Relaxed structures: Fm-3m Ag(100) on P4/nmm NdOBr(001)

2 cells of Ag(100) on 1 of NdOBr(001), with [010] along [100]; the film is strained by −0.9% and −0.9% in the plane and +1.2% along its normal. The learned potential PET-MAD placed the film on the substrate, for up to three pairs of terminations. DFT then relaxed up to 6 Å on each side of the interface, with the rest of the substrate held and the rest of the film rigid, and the same atoms of each slab alone.

The interface (Ag12Br6Nd6O6), relaxed in r2SCAN+rVV10:
30
Lattice="4.0469 0 0 0 4.0469 0 0 0 48" pbc="T T F"
Br 2.022 0.003 7.001
Nd 0.001 2.024 8.629
O 0.004 0.002 9.867
O 2.028 2.025 9.865
Nd 2.025 0.002 11.108
Br 0 2.023 12.642
Br 2.023 0 14.753
Nd 0 2.023 16.268
O 0 0 17.448
O 2.023 2.023 17.448
Nd 2.023 0 18.628
Br 0 2.023 20.142
Br 2.023 0 22.254
Nd 4.046 2.023 23.768
O 2.023 2.023 24.951
O 0 4.046 24.951
Nd 2.023 0 26.125
Br 4.046 2.022 27.703
Ag 3.975 1.996 30.758
Ag 1.953 4.02 30.775
Ag 1.952 1.996 32.803
Ag 3.976 4.019 32.803
Ag 3.976 1.996 34.849
Ag 1.952 4.019 34.856
Ag 1.952 1.996 36.91
Ag 3.976 4.019 36.91
Ag 3.973 1.994 38.984
Ag 1.949 4.017 38.984
Ag 1.949 1.995 41.017
Ag 3.972 4.019 41.017

The strained slab of Fm-3m Ag(100) alone (Ag12), relaxed in r2SCAN+rVV10:
12
Lattice="4.0469 0 0 0 4.0469 0 0 0 24" pbc="T T F"
Ag 3.969 1.998 6.896
Ag 1.945 4.021 6.896
Ag 1.946 1.998 8.93
Ag 3.969 4.021 8.93
Ag 3.97 1.998 10.979
Ag 1.946 4.021 10.979
Ag 1.947 1.998 13.034
Ag 3.971 4.021 13.034
Ag 3.968 1.996 15.107
Ag 1.945 4.02 15.107
Ag 1.944 1.998 17.141
Ag 3.968 4.021 17.141
